Relaxed structures: amorphous SiO2/HfO2 with an oxide layer of 75% Sc and 25% Ca

Each slab has the added oxide between SiO2 below and HfO2 above. Learned potentials melted, quenched and relaxed it. DFT then relaxed only its middle, for up to 12 steps.

A slab (Ca2Hf24O107Sc6Si24), relaxed in r2SCAN:
163
Lattice="10.5 0 0 0 10.5 0 0 0 29" pbc="T T F"
O 4.233 2.712 5.43
O 6.726 3.791 5.36
O 1.91 1.123 5.819
O 9.252 4.657 5.856
Si 5.255 3.833 6.045
O 4.84 5.424 6.024
O 0.233 6.815 6.173
O 0.331 9.541 6.195
Si 3.357 1.663 6.346
Si 7.985 3.82 6.388
O 4.16 0.255 6.574
O 8.543 8.26 6.648
O 8.288 2.269 6.706
Si 10.364 5.351 6.811
Si 10.164 8.204 6.808
Si 1.011 0.326 6.921
O 1.026 4.237 6.954
O 6.202 9.382 7.047
O 4.175 7.852 7.18
Si 4.406 6.244 7.389
Si 4.647 9.438 7.427
O 10.489 1.35 7.626
O 2.946 2.609 7.627
O 5.408 3.419 7.641
Si 7.622 9.087 7.701
O 7.623 4.59 7.778
O 3.037 5.492 7.78
Si 8.918 1.454 7.944
Si 2.288 4.052 7.955
O 8.337 10.475 8.038
O 1.908 10.267 8.145
O 9.9 5.67 8.343
O 10.433 8.205 8.422
Si 6.268 4.406 8.631
O 5.475 5.844 8.598
O 4.267 9.809 8.968
O 7.386 8.302 9.086
O 8.599 2.178 9.342
Si 10.288 6.881 9.349
O 1.893 3.884 9.526
Si 2.74 9.818 9.475
O 2.392 8.313 9.982
O 6.617 3.864 10.075
O 0.941 6.24 10.249
O 9.245 7.244 10.518
Si 7.761 2.803 10.599
Si 7.862 8.046 10.582
Si 1.837 4.981 10.694
O 2.664 0.276 10.76
O 3.24 5.779 10.867
Si 2.968 7.357 11.172
O 6.914 1.706 11.384
O 6.851 7.128 11.422
O 8.05 9.482 11.353
O 4.391 7.94 11.581
O 8.678 3.647 11.661
O 1.342 4.416 12.108
Si 2.692 0.636 12.336
O 1.686 1.887 12.421
O 2.035 7.459 12.517
Si 5.659 7.483 12.476
Si 7.562 9.595 12.883
O 4.164 0.869 13.003
O 6.035 9.024 13.003
Sc 6.231 1.915 13.172
Si 1.229 3.217 13.188
O 1.907 10.005 13.244
Si 8.837 3.948 13.273
O 10.204 3.142 13.723
O 9.066 5.494 13.669
O 5.562 6.466 13.662
O 7.41 0.42 13.803
Si 2.128 8.459 13.776
O 8.579 8.712 13.79
O 7.516 3.337 14.063
O 2.25 3.384 14.437
Sc 9.63 7.176 14.45
O 3.461 8.544 14.671
Sc 4.754 10.044 14.73
O 0.866 8.162 14.759
O 5.427 2.016 15.05
Hf 3.611 2.711 15.663
Ca 6.182 6.687 15.733
O 6.14 9.098 15.682
Sc 8.022 9.679 15.658
Ca 1.189 10.139 16.005
O 9.469 0.522 16.149
O 3.41 0.712 16.067
Sc 6.67 3.316 16.113
O 4.726 4.317 16.225
O 8.747 7.737 16.167
O 7.723 4.956 16.7
O 2.763 2.865 17.575
O 7.865 2.524 17.683
O 5.292 2.366 17.829
O 10.407 2.7 17.917
O 2.62 6.189 17.898
O 5.219 6.309 17.914
O 0.017 9.554 17.949
O 2.6 9.552 17.897
O 7.933 9.688 17.853
O 10.16 6.1 17.979
Hf 9.181 0.91 18.102
Hf 9.073 4.305 18.084
Hf 3.853 4.613 18.145
Hf 9.234 7.974 18.123
O 5.106 9.624 18.086
Hf 3.887 0.754 18.166
Sc 3.788 7.912 18.394
O 7.634 7.662 19.298
Hf 6.501 2.528 19.423
Hf 1.258 2.705 19.427
Hf 1.206 6.129 19.441
Hf 6.528 9.609 19.431
O 2.406 0.983 19.527
O 7.616 4.439 19.468
Hf 6.379 6.112 19.527
Hf 1.31 9.617 19.505
O 7.655 0.885 19.635
O 2.374 4.388 19.639
O 5.076 4.38 19.82
O 2.363 7.854 19.811
O 5.128 0.893 19.93
O 10.397 0.873 19.856
O 10.345 4.365 19.902
O 10.357 7.888 19.907
O 5.166 7.86 19.986
O 1.014 2.631 21.574
O 6.264 2.634 21.573
O 1.012 6.122 21.575
O 6.263 6.124 21.575
O 1.01 9.623 21.571
O 6.26 9.627 21.57
O 3.736 2.624 21.774
O 8.985 2.626 21.768
O 3.734 6.122 21.774
O 8.984 6.125 21.771
O 3.732 9.62 21.768
O 8.983 9.626 21.762
Hf 4.846 0.872 22.055
Hf 10.098 0.875 22.054
Hf 4.851 4.374 22.061
Hf 10.101 4.375 22.058
Hf 4.846 7.872 22.057
Hf 10.097 7.874 22.054
Hf 2.262 2.622 23.161
Hf 7.512 2.624 23.158
Hf 2.26 6.119 23.163
Hf 7.512 6.125 23.16
Hf 2.259 9.618 23.158
Hf 7.511 9.624 23.154
O 0.964 0.876 23.527
O 6.215 0.878 23.527
O 0.967 4.374 23.536
O 6.218 4.377 23.537
O 0.963 7.871 23.53
O 6.216 7.879 23.529
O 3.404 0.867 23.581
O 8.656 0.872 23.579
O 3.41 4.37 23.587
O 8.66 4.373 23.581
O 3.405 7.872 23.585
O 8.656 7.878 23.579

A slab (Ca2Hf24O107Sc6Si24), relaxed in r2SCAN:
163
Lattice="10.5 0 0 0 10.5 0 0 0 29" pbc="T T F"
O 2.177 1.953 5.116
O 4.917 3.121 5.378
O 10.025 1.533 5.534
O 7.594 2.522 5.63
O 1.139 9.95 5.636
O 7.888 10.375 5.763
Si 1.027 1.058 5.894
Si 3.613 2.255 5.889
O 4.228 0.771 6.063
Si 8.544 1.323 6.179
Si 6.32 3.353 6.215
O 6.665 4.953 6.222
O 7.317 7.693 6.16
O 0.892 7.412 6.375
O 9.104 5.886 6.496
O 3.289 8.769 6.514
O 0.946 4.78 6.717
Si 1.653 8.799 6.683
Si 7.544 6.204 6.803
Si 7.343 9.203 6.763
Si 0.102 6.146 7.024
Si 4.272 9.977 7.032
O 3.107 3.1 7.189
O 5.803 9.532 7.155
O 1.308 1.248 7.5
O 6.145 2.661 7.693
Si 2.081 4.221 7.724
O 8.712 1.345 7.823
O 8.376 9.32 8.043
O 3.034 5.487 8.08
O 1.35 9.315 8.225
O 3.615 0.023 8.418
O 7.179 6.339 8.382
Si 2.012 0.276 8.611
O 10.498 6.438 8.604
Si 8.544 0.18 8.947
Si 5.726 2.787 9.242
O 1.464 3.892 9.218
O 4.824 4.098 9.368
Si 4.024 5.467 9.366
O 9.083 4.548 9.634
O 5.045 6.612 9.794
O 7.287 0.218 9.945
Si 9.723 6.026 9.923
Si 6.805 6.743 9.946
O 9.792 10.481 9.939
O 4.881 1.658 10.003
O 7.126 2.866 10.043
O 1.649 0.825 10.074
O 8.559 7 10.445
O 6.492 8.282 10.472
Si 7.961 4.058 10.672
Si 1.538 4.647 10.669
O 2.981 5.502 10.666
O 6.917 5.297 10.944
Si 0.407 0.381 11.043
O 0.418 5.776 10.987
Si 6.843 9.706 11.136
Si 4.803 1.389 11.607
O 5.702 0.081 11.908
O 1.549 3.631 11.883
O 0.932 9.644 11.948
O 10.268 1.504 12.025
O 3.52 8.755 11.956
O 8.646 3.637 12.07
O 3.303 1.262 12.161
Sc 3.948 6.858 12.179
O 5.15 2.825 12.414
O 7.836 9.338 12.373
O 5.733 6.533 12.804
Si 2.239 9.18 12.828
Si 9.175 2.323 12.925
Ca 7.98 7.091 12.86
Hf 3.031 3.053 13.023
O 7.859 1.487 13.266
Sc 5.881 4.611 13.26
O 3.749 4.967 13.333
O 1.921 7.597 13.375
O 9.92 6.483 13.82
O 2.399 10.122 14.119
Hf 7.406 10.262 14.158
O 9.802 2.864 14.335
O 7.598 5.118 14.324
Si 0.842 6.96 14.423
O 5.575 10.259 14.794
O 2.667 2.715 14.888
O 1.435 5.549 14.991
O 7.447 8.138 15.012
Sc 9.589 4.826 15.061
O 9.077 10.223 15.277
O 5.277 4.235 15.418
O 4.691 6.85 15.425
Hf 3.475 5.318 15.502
O 0.506 8.013 15.605
Hf 2.791 0.751 15.696
Hf 6.641 5.978 15.962
Sc 5.287 8.838 16.125
Hf 9.173 8.395 16.197
Sc 9.65 1.761 16.276
O 7.639 1.707 16.352
O 8.753 6.211 16.535
O 1.033 0.879 16.648
O 4.273 1.724 16.829
O 3.554 9.751 16.793
Hf 6.04 2.639 16.886
O 9.969 3.768 16.866
O 6.888 4.44 17.323
O 2.903 5.598 17.347
O 6.368 7.38 17.334
O 6.161 10.097 17.496
O 9.422 9.482 17.835
Ca 1.491 3.884 18.011
Sc 8.61 4.857 18.184
Hf 4.416 0.161 18.494
Hf 7.808 0.127 18.616
O 9.594 1.428 18.573
Hf 0.816 10.479 18.574
O 6.164 1.769 18.75
O 1.612 8.711 18.764
O 2.558 1.208 18.872
Hf 2.682 6.989 19.062
O 4.395 8.653 19.095
Hf 6.133 7.532 19.321
O 1.15 5.652 19.358
O 7.733 5.983 19.448
O 4.456 6.003 19.497
O 7.405 9.014 19.579
O 8.014 3.409 20.086
O 0.937 3.175 20.209
O 4.385 3.264 20.299
O 0.704 0.628 20.525
O 4.495 0.752 20.538
O 7.898 0.925 20.577
Hf 9.65 2.254 20.749
Hf 2.71 2.231 20.776
Hf 6.176 2.355 20.79
O 2.641 6.71 21.164
O 6.143 6.71 21.159
O 9.656 6.706 21.163
Hf 0.913 5.173 21.362
Hf 4.413 5.176 21.361
Hf 7.918 5.174 21.361
O 2.646 9.281 21.841
O 6.152 9.282 21.829
O 9.646 9.277 21.843
O 2.662 4.187 21.86
O 6.163 4.19 21.858
O 9.662 4.183 21.868
Hf 0.892 10.379 22.388
Hf 4.394 10.382 22.378
Hf 7.895 10.381 22.389
O 2.652 1.217 22.543
O 6.151 1.217 22.545
O 9.653 1.213 22.561
Hf 2.649 7.613 22.97
Hf 6.15 7.618 22.964
Hf 9.652 7.609 22.971
O 0.903 6.358 23.108
O 4.403 6.362 23.102
O 7.903 6.364 23.099
O 0.898 8.799 23.689
O 4.405 8.804 23.681
O 7.892 8.802 23.689

A slab (Ca2Hf24O107Sc6Si24), relaxed in r2SCAN:
163
Lattice="10.5 0 0 0 10.5 0 0 0 29" pbc="T T F"
O 4.544 0.043 5.541
O 7.251 0.693 5.457
O 0.292 7.362 5.488
O 1.915 9.595 5.613
O 9.718 9.804 5.573
O 3.735 7.748 5.682
O 5.562 2.706 5.931
O 0.119 4.393 5.906
Si 5.759 1.071 6.094
Si 0.486 8.895 6.057
Si 3.477 9.357 6.063
Si 8.717 0.44 6.189
O 9.642 1.796 6.187
O 4.323 5.068 6.187
Si 0.344 5.976 6.384
Si 3.5 6.407 6.644
Si 5.507 4.121 6.803
Si 10.071 3.192 6.9
O 6.832 5.11 6.934
O 1.92 6.02 6.862
O 9.479 6.137 7.314
O 5.866 0.78 7.69
O 8.721 3.647 7.665
O 0.529 8.757 7.692
O 3.595 9.379 7.691
O 8.28 10.356 7.66
Si 8.234 5.179 7.801
O 0.654 3.058 8.116
O 4.152 6.838 8.071
O 6.113 8.684 8.077
O 5.189 3.599 8.311
Si 6.819 10.139 8.344
Si 4.563 8.34 8.495
O 0.574 0.648 8.688
O 2.963 2.019 8.88
Si 1.346 2.005 9.095
Si 0.458 9.596 9.064
O 7.771 5.546 9.287
Si 4.232 2.916 9.415
O 9.621 9.091 9.84
O 7.082 10.41 9.916
O 4.422 8.471 10.101
O 1.619 9.395 10.21
O 5.273 2.055 10.309
O 3.541 4.087 10.288
O 0.882 2.356 10.589
Si 8.332 5.405 10.787
O 9.266 4.071 10.915
O 9.242 6.707 11.043
O 3.059 6.454 11.139
Si 9.357 8.284 11.226
Si 0.171 3.473 11.515
Si 2.818 4.897 11.461
Si 3.92 7.762 11.464
Si 7.378 10.403 11.518
O 1.222 4.711 11.557
Si 5.027 1.596 11.84
O 7.968 8.886 11.843
Si 1.47 9.376 11.841
O 7.194 5.286 11.899
O 3.466 1.536 12.072
O 5.88 0.222 12.163
O 8.375 0.951 12.231
O 0.167 8.453 12.175
O 2.921 8.771 12.333
O 5.074 7.512 12.543
O 1.164 0.201 12.691
O 5.639 2.808 12.829
O 10.294 2.851 12.93
O 3.402 4.447 12.91
Ca 8.004 3.469 13.267
Sc 6.684 6.419 13.527
Sc 9.919 0.889 13.68
Sc 2.57 1.337 13.809
Si 4.658 3.802 13.753
Sc 4.63 8.762 14.189
O 5.481 5.05 14.296
O 4.051 0.188 14.437
O 8.374 5.585 14.396
O 6.567 8.194 14.531
O 3.91 2.789 14.807
O 9.304 9.809 14.926
O 0.973 1.339 15.018
O 8.956 2.237 15.14
O 3.417 7.777 15.425
O 6.486 2.846 15.614
O 0.595 7.232 15.641
Hf 5.177 1.229 15.793
Ca 2.322 5.74 15.823
O 0.365 4.384 15.923
Hf 9.586 5.904 15.871
Sc 7.523 9.195 15.903
Si 7.8 2.191 16.256
Hf 0.175 9.162 16.305
O 5.308 9.6 16.346
Sc 0.193 2.4 16.432
O 7.223 0.684 16.517
O 8.758 7.798 16.64
O 2.023 9.879 16.837
Hf 3.823 8.609 17.16
O 10.054 0.421 17.342
O 4.46 1.563 17.487
O 8.457 2.632 17.703
O 8.713 5.559 17.728
O 4.629 6.827 17.69
O 1.504 2.321 18.037
O 1.58 5.625 18.11
O 0.113 8.496 18.306
O 7.864 9.289 18.554
Hf 8.685 7.497 18.689
Hf 1.578 0.312 18.765
Hf 8.554 0.596 18.846
O 6.273 3.863 18.967
O 2.702 8.896 18.953
O 3.712 3.889 19.125
Hf 4.943 2.231 19.239
Hf 1.57 3.96 19.238
Hf 8.293 4.34 19.224
Hf 5.006 5.553 19.159
Hf 1.518 7.296 19.288
O 10.136 3.711 19.523
O 7.015 6.314 19.616
O 3.199 1.169 19.744
O 6.78 1.312 19.661
O 10.33 0.799 19.768
O 10.151 6.575 19.812
O 3.269 6.387 19.855
O 1.519 4.978 21.356
O 5.018 4.976 21.354
O 8.515 4.978 21.357
O 1.52 10.228 21.353
O 5.017 10.225 21.355
O 8.515 10.228 21.352
O 1.519 2.255 21.549
O 5.017 2.252 21.55
O 8.517 2.254 21.548
O 1.517 7.503 21.547
O 5.017 7.5 21.549
O 8.517 7.502 21.549
Hf 3.267 1.137 21.84
Hf 6.767 1.137 21.84
Hf 10.267 1.14 21.836
Hf 3.266 6.387 21.838
Hf 6.766 6.387 21.84
Hf 10.266 6.388 21.84
Hf 1.519 3.723 22.94
Hf 5.018 3.722 22.938
Hf 8.518 3.723 22.94
Hf 1.518 8.973 22.936
Hf 5.018 8.971 22.938
Hf 8.518 8.973 22.936
O 3.268 5.014 23.311
O 6.765 5.014 23.312
O 10.267 5.016 23.313
O 3.267 10.264 23.312
O 6.768 10.264 23.311
O 10.266 10.266 23.306
O 3.267 2.573 23.367
O 6.768 2.573 23.366
O 10.267 2.575 23.364
O 3.266 7.822 23.363
O 6.767 7.823 23.365
O 10.267 7.826 23.364

A slab (Ca2Hf24O107Sc6Si24), relaxed in r2SCAN:
163
Lattice="10.5 0 0 0 10.5 0 0 0 29" pbc="T T F"
O 6.674 5.241 5.371
O 9.338 4.465 5.511
O 5.724 2.921 5.615
O 8.583 6.984 5.6
O 5.652 0.36 5.744
O 3.814 4.537 5.826
O 0.122 8.522 5.842
O 7.84 9.416 5.838
O 0.932 2.723 5.887
Si 8.158 5.497 6
O 5.369 8.294 5.991
O 1.144 0.239 6.085
Si 5.435 4.437 6.069
O 3.397 1.702 6.178
O 3.029 6.829 6.207
Si 9.041 8.372 6.256
Si 5.002 1.686 6.361
Si 6.322 9.556 6.404
Si 0.051 3.935 6.465
Si 1.845 1.586 6.588
O 1.177 5.092 6.687
O 2.973 9.179 6.732
Si 1.333 9.261 6.689
Si 2.759 5.348 6.788
Si 4.019 7.942 6.823
O 5.596 4.886 7.632
O 8.157 5.403 7.628
O 5.412 1.902 7.906
O 9.838 3.473 7.86
O 8.956 8.503 7.878
O 6.14 9.698 8.022
O 1.737 1.59 8.207
O 0.969 8.95 8.246
O 4.577 7.365 8.259
O 3.217 5.222 8.371
Si 8.679 4.283 8.678
Si 4.744 5.787 8.685
O 9.903 0.354 8.94
Si 9.995 9.21 8.891
O 7.448 3.324 9.136
Si 6.257 2.246 9.231
Si 0.794 1.141 9.447
Si 6.195 9.884 9.635
O 6.849 0.871 9.84
O 9.264 5.088 9.94
O 5.197 2.89 10.245
O 4.699 5.611 10.306
O 9.827 8.537 10.313
O 4.746 9.791 10.312
O 0.771 2.483 10.359
O 7.191 8.861 10.413
O 1.473 0.125 10.526
Si 8.509 8.45 11.262
O 2.366 4.098 11.379
Sc 3.157 9.97 11.392
Si 3.647 5.123 11.516
Si 9.385 5.633 11.47
Si 1.877 2.542 11.606
O 3.457 1.806 11.723
O 0.387 6.189 11.725
O 8.365 6.903 11.704
Si 4.909 2.672 11.818
O 2.999 6.467 12.148
O 1.513 8.653 12.089
O 4.62 4.168 12.448
O 8.937 4.446 12.447
Si 1.494 7.074 12.517
O 8.843 9.496 12.459
O 6.226 2.101 12.561
Sc 0.331 10.31 12.645
O 1.115 1.746 12.787
Sc 7.926 3.032 13.23
O 3.396 9.968 13.345
O 8.92 1.468 13.893
Ca 7.198 10.354 13.87
O 1.205 7.064 14.1
O 5.43 8.932 14.625
Si 4.3 10.141 14.638
O 0.527 9.989 14.657
O 5.194 0.945 14.796
O 7.366 3.686 15.08
Sc 1.735 8.427 15.343
O 5.682 5.772 15.392
Sc 9.844 0.832 15.47
Si 7.053 5.098 15.815
O 3.277 9.873 15.914
O 8.302 10.211 15.892
Ca 5.502 2.592 16.034
O 8.192 6.204 16.009
O 3.184 6.963 16
Sc 5.1 7.565 15.954
O 6.785 4.467 17.4
O 6.855 8.286 17.544
O 1.621 8.47 17.524
O 9.523 1.472 17.576
O 1.72 1.369 17.687
O 6.931 1.437 17.663
O 4.233 1.507 17.722
O 1.657 4.742 17.726
O 4.151 4.698 17.751
O 9.424 8.359 17.777
Hf 8.079 10.033 17.841
O 9.313 4.783 17.946
Hf 2.89 6.473 17.91
Hf 8.285 6.7 17.942
O 4.245 8.284 17.853
Hf 2.936 10.129 17.966
Hf 8.189 3.043 18.174
Hf 2.799 3.082 18.228
Hf 0.301 1.292 19.25
Hf 5.515 4.801 19.25
Hf 0.33 8.387 19.237
Hf 5.572 1.315 19.268
Hf 0.3 4.884 19.284
O 6.718 6.465 19.278
Hf 5.607 8.28 19.276
O 1.43 6.649 19.366
O 6.663 10.057 19.384
O 1.475 10.089 19.473
O 1.402 3.066 19.63
O 6.704 3.109 19.566
O 9.406 10.167 19.614
O 4.183 6.5 19.682
O 9.457 6.63 19.726
O 4.164 10.14 19.658
O 9.411 2.967 19.758
O 4.152 3.07 19.761
O 0.075 1.328 21.387
O 5.323 1.319 21.383
O 0.068 4.836 21.384
O 5.317 4.822 21.378
O 0.076 8.342 21.395
O 5.325 8.318 21.386
O 2.794 1.326 21.579
O 8.044 1.326 21.583
O 2.788 4.825 21.571
O 8.04 4.832 21.578
O 2.794 8.328 21.582
O 8.046 8.331 21.59
Hf 3.904 3.076 21.86
Hf 9.154 3.081 21.864
Hf 3.908 6.575 21.861
Hf 9.158 6.58 21.874
Hf 3.909 10.076 21.866
Hf 9.162 10.081 21.878
Hf 1.321 1.329 22.972
Hf 6.57 1.324 22.971
Hf 1.32 4.829 22.967
Hf 6.566 4.825 22.966
Hf 1.326 8.331 22.977
Hf 6.571 8.323 22.974
O 0.02 3.088 23.338
O 5.269 3.076 23.336
O 0.027 6.585 23.347
O 5.273 6.568 23.339
O 5.274 10.072 23.344
O 2.464 3.08 23.389
O 7.711 3.077 23.389
O 2.47 6.575 23.389
O 7.716 6.574 23.398
O 0.026 10.088 23.358
O 2.469 10.081 23.395
O 7.716 10.077 23.4

A slab (Ca2Hf24O107Sc6Si24), relaxed in r2SCAN:
163
Lattice="10.5 0 0 0 10.5 0 0 0 29" pbc="T T F"
O 9.456 5.36 5.41
O 6.75 5.894 5.431
O 4.896 7.964 5.405
O 4.37 0.25 5.706
O 0.571 7.324 5.706
O 1.628 4.806 5.792
O 2.514 9.02 5.807
O 4.18 5.397 5.863
Si 5.356 6.507 6.024
Si 0.357 5.767 6.145
Si 4.083 9.208 6.13
O 6.089 2.103 6.172
O 3.513 2.834 6.151
Si 8.049 5.33 6.236
O 0.042 10.028 6.16
Si 1.043 8.726 6.366
Si 4.574 1.642 6.524
Si 3.06 4.377 6.464
O 7.927 3.803 6.745
O 8.487 1.21 6.941
Si 7.349 2.369 7.153
Si 9.803 0.37 7.364
O 8.207 6.273 7.557
O 5.62 6.753 7.607
O 4.476 9.098 7.711
O 0.142 5.611 7.766
O 1.114 8.47 7.958
O 4.504 1.344 8.129
O 0.369 1.413 8.068
O 2.906 4.525 8.088
Si 4.758 7.742 8.544
O 9.441 9.755 8.492
O 6.78 2.412 8.689
Si 9.351 6.058 8.671
O 3.315 7.041 8.711
Si 0.017 8.71 9.116
Si 2.877 5.61 9.31
Si 5.417 1.811 9.38
O 9.618 7.431 9.431
Si 0.162 1.846 9.644
O 0.916 3.261 9.728
O 9.396 4.956 9.87
O 5.509 8.079 9.894
O 9.139 1.735 10.021
O 1.469 5.704 10.125
O 4.733 2.989 10.243
O 5.825 0.675 10.404
Si 0.368 4.568 10.47
O 3.95 5.354 10.502
O 0.813 9.046 10.465
Sc 7.731 0.638 10.869
O 0.966 1.094 10.922
O 7.805 9.19 10.857
Si 6.583 8.209 11.091
Si 4.464 4.095 11.364
O 7.142 6.699 11.368
Si 1.067 10.12 11.608
O 0.322 4.173 12.08
O 5.75 4.63 12.249
O 2.515 10.15 12.279
O 8.275 4.492 12.352
O 5.692 8.606 12.406
Si 7.08 5.549 12.471
O 3.536 3.59 12.562
O 8.157 0.922 12.788
O 9.911 6.507 12.847
O 10.446 9.892 12.807
Ca 2.103 2.089 12.987
Si 9.692 4.926 13.03
Sc 3.768 8.779 13.066
Si 9.047 10.443 13.631
O 1.987 7.605 13.84
O 7.051 6.135 14.025
Sc 10.396 7.906 14.023
O 8.417 9.014 14.065
O 4.43 7.016 14.162
Sc 6.439 8.184 14.35
Ca 4.86 4.433 14.427
O 4.575 9.831 14.508
O 9.601 4.537 14.579
O 9.723 0.696 14.925
Si 2.986 6.861 14.914
O 1.858 0.528 14.974
O 3.659 2.471 15.391
O 2.851 5.288 15.353
Si 0.562 1.105 15.726
Sc 8.219 5.221 15.76
Hf 3.768 0.503 15.863
O 9.974 7.388 15.865
O 0.698 2.717 15.963
O 6.612 3.892 15.954
O 2.924 7.852 16.194
O 6.352 8.246 16.246
Sc 2.556 3.672 16.559
O 5.317 0.929 17.213
O 0.381 0.702 17.305
O 8.971 4.269 17.383
Hf 6.289 2.697 17.486
O 2.95 10.479 17.61
O 1.213 6.173 17.743
O 8.079 6.621 17.724
O 8.148 1.704 17.787
O 4.732 6.322 17.759
Hf 10.025 7.591 17.807
O 4.331 3.581 17.92
Hf 10.025 2.641 17.959
Hf 2.896 7.454 18.077
Hf 6.251 7.732 18.079
O 1.504 3.375 18.324
O 9.192 9.257 18.399
O 1.288 8.605 18.704
O 4.328 8.616 18.866
Hf 1.361 0.063 19.017
O 6.636 3.947 19.038
O 6.598 9.45 19.008
Hf 4.722 0.086 19.08
Hf 8.142 0.216 19.203
Hf 4.851 5.007 19.232
Hf 8.265 5.143 19.204
Hf 1.042 5.012 19.345
O 10.081 1.15 19.647
O 9.838 3.838 19.633
O 6.332 1.31 19.716
O 2.958 5.981 19.685
O 6.474 6.366 19.749
O 9.94 6.433 19.661
O 2.989 1.011 19.806
O 1.216 5.196 21.37
O 4.723 5.196 21.372
O 8.217 5.193 21.373
O 1.216 10.445 21.369
O 4.726 10.445 21.371
O 8.217 10.444 21.374
O 1.215 2.469 21.562
O 4.718 2.47 21.564
O 8.215 2.468 21.57
O 1.218 7.72 21.562
O 4.72 7.72 21.565
O 8.218 7.719 21.567
Hf 2.968 1.356 21.853
Hf 6.467 1.353 21.859
Hf 9.965 1.354 21.856
Hf 2.968 6.606 21.854
Hf 6.469 6.603 21.857
Hf 9.967 6.605 21.855
Hf 1.217 3.94 22.951
Hf 4.718 3.94 22.954
Hf 8.216 3.939 22.957
Hf 1.219 9.19 22.952
Hf 4.721 9.19 22.954
Hf 8.22 9.189 22.956
O 2.966 5.232 23.323
O 6.467 5.23 23.331
O 9.966 5.232 23.328
O 2.969 10.482 23.322
O 6.468 10.48 23.332
O 9.968 10.482 23.329
O 2.966 2.792 23.378
O 6.465 2.789 23.384
O 9.968 2.791 23.381
O 2.968 8.042 23.379
O 6.469 8.039 23.383
O 9.971 8.041 23.38

A slab (Ca2Hf24O107Sc6Si24), relaxed in r2SCAN:
163
Lattice="10.5 0 0 0 10.5 0 0 0 29" pbc="T T F"
O 3.771 7.743 5.364
O 9.585 5.311 5.468
O 9.933 0.17 5.642
O 9.465 2.635 5.59
O 1.26 6.575 5.641
O 5.697 9.625 5.645
O 1.648 9.165 5.742
O 7.476 1.032 6.005
O 9.752 8.157 6.021
O 6.062 6.858 6.135
Si 2.315 7.725 6.06
Si 10.224 6.617 6.206
Si 5.131 8.196 6.151
O 4.958 1.707 6.341
Si 9.016 1.282 6.358
Si 9.757 3.975 6.396
Si 0.182 9.459 6.358
Si 6.038 0.501 6.467
O 5.662 4.224 6.709
O 0.708 3.971 7.113
Si 4.71 3.021 7.279
O 3.136 3.356 7.307
Si 5.891 5.716 7.309
O 8.655 4.036 7.584
O 2.402 7.455 7.67
O 4.741 8.423 7.722
O 9.818 6.382 7.777
O 0.458 9.829 7.934
O 6.136 0.165 8.027
O 9.345 1.273 7.979
Si 1.774 3.389 8.178
O 4.539 5.926 8.201
O 7.151 5.95 8.298
Si 8.667 5.42 8.418
Si 3.788 7.325 8.477
O 1.317 1.88 8.609
Si 0.189 0.711 8.768
O 5.104 2.772 8.824
O 1.955 4.408 9.416
Si 6.056 10.441 9.647
O 9.122 5.137 9.934
O 3.583 7.643 10.004
O 7.013 9.188 10.118
O 4.561 10.05 10.124
O 10.348 0.374 10.328
Si 5.315 2.654 10.404
O 6.331 1.357 10.472
O 2.027 9.645 10.473
Si 3.497 9.053 10.79
Si 2.069 5.003 10.903
O 3.853 2.287 11.029
O 5.788 4.093 11.038
O 0.827 6.075 11.145
O 8.816 7.44 11.111
Si 9.652 6.026 11.168
O 6.18 6.803 11.16
O 3.57 5.501 11.328
Si 7.274 8.037 11.258
Si 0.944 10.357 11.433
Si 5.256 5.527 11.719
O 1.855 3.776 11.973
O 1.619 1.183 12.072
Si 2.7 2.353 12.152
O 3.614 8.745 12.354
O 9.256 5.286 12.539
O 7.29 8.84 12.689
O 0.581 9.427 12.723
O 5.22 5.557 13.298
O 5.415 0.272 13.56
O 3.317 2.433 13.62
Ca 3.246 4.747 13.834
Sc 2.294 8.573 13.765
Si 6.548 9.699 13.914
Hf 9.483 4.769 14.385
Ca 9.457 9.1 14.527
O 7.786 0.084 14.57
O 0.91 4.584 14.738
Sc 4.207 1.067 14.911
O 2.797 6.808 14.855
O 6.113 8.501 14.927
O 8.697 3.136 15
O 5.529 3.039 15.237
O 0.933 8.496 15.344
O 3.35 9.486 15.255
Sc 7.247 1.878 15.439
O 9.61 6.48 15.413
Sc 4.595 7.608 15.632
O 2.356 1.342 15.992
Hf 1.054 6.48 15.995
O 3.203 4.093 16.077
O 5.67 0.751 16.339
Sc 1.44 3.153 16.254
Si 4.792 3.908 16.381
Hf 1.713 10.049 16.54
O 10.249 0.076 16.573
O 5.375 5.432 16.56
O 0.511 4.855 17.31
O 4.75 7.695 17.644
O 7.829 2.22 17.693
O 0.599 7.369 17.749
O 4.862 3.004 17.772
O 0.602 2.286 17.938
O 7.862 4.951 17.949
O 7.971 7.467 17.974
Hf 9.46 0.942 18.214
Hf 5.968 1.075 18.241
Hf 6.273 6.3 18.212
Hf 9.568 6.051 18.287
O 2.347 9.478 18.314
O 7.561 10.348 18.506
O 2.589 4.717 19.165
O 4.742 10.45 19.195
Hf 7.845 3.536 19.44
Hf 4.167 8.624 19.363
O 9.87 9.847 19.362
Hf 0.983 3.553 19.466
Sc 0.93 8.48 19.47
Hf 8.088 8.744 19.528
Hf 4.168 3.671 19.596
O 5.877 4.909 19.568
O 9.702 4.652 19.697
O 9.417 2.149 19.928
O 6.177 2.304 19.947
O 6.122 7.713 19.868
O 2.626 2.322 20.005
O 9.618 7.343 19.962
O 2.626 7.536 20.044
O 0.852 3.415 21.615
O 4.358 3.414 21.608
O 7.856 3.415 21.611
O 0.857 8.665 21.625
O 4.359 8.666 21.625
O 7.861 8.669 21.626
O 0.857 0.888 21.812
O 4.357 0.886 21.811
O 7.857 0.887 21.819
O 0.858 6.14 21.812
O 4.358 6.14 21.808
O 7.857 6.142 21.813
Hf 2.607 2.004 22.095
Hf 6.107 2.002 22.096
Hf 9.606 2.005 22.101
Hf 2.608 7.257 22.106
Hf 6.108 7.257 22.105
Hf 9.608 7.258 22.107
Hf 0.857 4.668 23.199
Hf 4.357 4.667 23.193
Hf 7.855 4.666 23.197
Hf 0.857 9.922 23.207
Hf 4.356 9.921 23.208
Hf 7.857 9.919 23.211
O 2.607 0.571 23.629
O 6.104 0.568 23.633
O 9.608 0.57 23.633
O 2.608 3.375 23.564
O 6.106 3.373 23.566
O 9.603 3.375 23.572
O 2.609 5.815 23.626
O 6.105 5.814 23.626
O 9.607 5.815 23.627
O 2.607 8.627 23.579
O 6.108 8.625 23.581
O 9.61 8.627 23.582
